Relaxed crystal structures

TaSbO5 (C2), relaxed in HSE06:
{"group": "C2", "cell": {"a": 12.756, "b": 4.823, "c": 5.498, "beta": 103.47}, "sites": [["Ta", "4c", 0.1362, 0.25, 1.0247], ["Sb", "4c", 0.1417, 0.7426, 0.5328], ["O", "2a", 0, 0.0834, 0], ["O", "2b", 0, 0.9015, 0.5], ["O", "4c", 0.1077, 0.551, 0.2195], ["O", "4c", 0.1083, 0.425, 0.7202], ["O", "4c", 0.2975, 0.4123, 0.1305], ["O", "4c", 0.2048, 0.0589, 0.3752]]}

TaO(AsO4) (P4/n), relaxed in HSE06:
{"group": "P4/n", "origin": 2, "cell": {"a": 6.665, "c": 3.98}, "sites": [["Ta", "2c", 0.25, 0.25, 0.2277], ["As", "2b", 0.25, 0.75, 0.5], ["O", "2c", 0.25, 0.25, 0.7713], ["O", "8g", 0.2837, 0.5447, 0.2665]]}

RbTaTeO6 (P4122), relaxed in HSE06:
{"group": "P4_122", "cell": {"a": 7.263, "c": 10.277}, "sites": [["Rb", "4c", 0.2482, 0.2482, 0.375], ["Te", "4a", 0, 0.2475, 0], ["Ta", "4b", 0.5, 0.2501, 0], ["O", "4c", 0.9485, 0.9485, 0.375], ["O", "4c", 0.5622, 0.5622, 0.375], ["O", "8d", 0.2437, 0.2391, 0.065], ["O", "8d", 0.0548, 0.4332, 0.8777]]}

KTaTeO6 (P41), relaxed in HSE06:
{"group": "P4_1", "cell": {"a": 7.251, "c": 10.265}, "sites": [["K", "4a", 0.2606, 0.22, 0.4], ["Te", "4a", -0.0012, 0.2475, 0.0054], ["Ta", "4a", 0.4985, 0.2505, 0.0067], ["O", "4a", 0.9505, 0.948, 0.379], ["O", "4a", 0.5618, 0.5618, 0.3804], ["O", "4a", 0.2428, 0.2391, 0.07], ["O", "4a", 0.7554, 0.2372, 0.9392], ["O", "4a", 0.053, 0.4326, 0.8819], ["O", "4a", 0.945, 0.4343, 0.127]]}

Rb2Ta2WTeO12 (C2/m), relaxed in r2SCAN:
{"group": "C2/m", "cell": {"a": 12.573, "b": 7.337, "c": 7.258, "beta": 124.82}, "sites": [["Rb", "4i", 0.3797, 0, 0.6347], ["Te", "2a", 0, 0, 0], ["W", "2c", 0, 0, 0.5], ["Ta", "4e", 0.25, 0.25, 0], ["O", "4i", 0.0637, 0, 0.313], ["O", "4i", 0.6849, 0, 0.9374], ["O", "8j", 0.8777, 0.1869, 0.9322], ["O", "8j", 0.877, 0.1821, 0.3179]]}

TaO(AsO4) (Cmc21), relaxed in HSE06:
{"group": "Cmc2_1", "cell": {"a": 6.624, "b": 12.216, "c": 5.47}, "sites": [["Ta", "4a", 0, 0.1065, 0], ["As", "4a", 0, 0.3032, 0.4895], ["O", "4a", 0, 0.0103, 0.2709], ["O", "4a", 0, 0.2157, 0.722], ["O", "4a", 0, 0.2394, 0.2215], ["O", "8b", 0.2017, 0.3854, 0.5049]]}

RbTaTeO6 (P2/c), relaxed in HSE06:
{"group": "P2/c", "cell": {"a": 7.259, "b": 7.267, "c": 12.648, "beta": 125.68}, "sites": [["Rb", "4g", 0.6267, 0.7542, 0.6244], ["Te", "2a", 0, 0, 0], ["Te", "2f", 0.5, 0.7537, 0.25], ["Ta", "2c", 0, 0.5, 0], ["Ta", "2e", 0, 0.7478, 0.25], ["O", "4g", 0.3216, 0.9479, 0.1265], ["O", "4g", 0.9332, 0.5631, 0.1242], ["O", "4g", 0.9323, 0.7558, 0.9348], ["O", "4g", 0.3223, 0.7609, 0.3149], ["O", "4g", 0.9328, 0.9458, 0.1201], ["O", "4g", 0.3205, 0.5669, 0.1281]]}

RbTaTeO6 (P-31c), relaxed in HSE06:
{"group": "P-31c", "cell": {"a": 5.301, "c": 12.642}, "sites": [["Rb", "2b", 0, 0, 0], ["Ta", "2c", "1/3", "2/3", 0.25], ["Te", "2d", "2/3", "1/3", 0.25], ["O", "12i", 0.3992, 0.0095, 0.164]]}
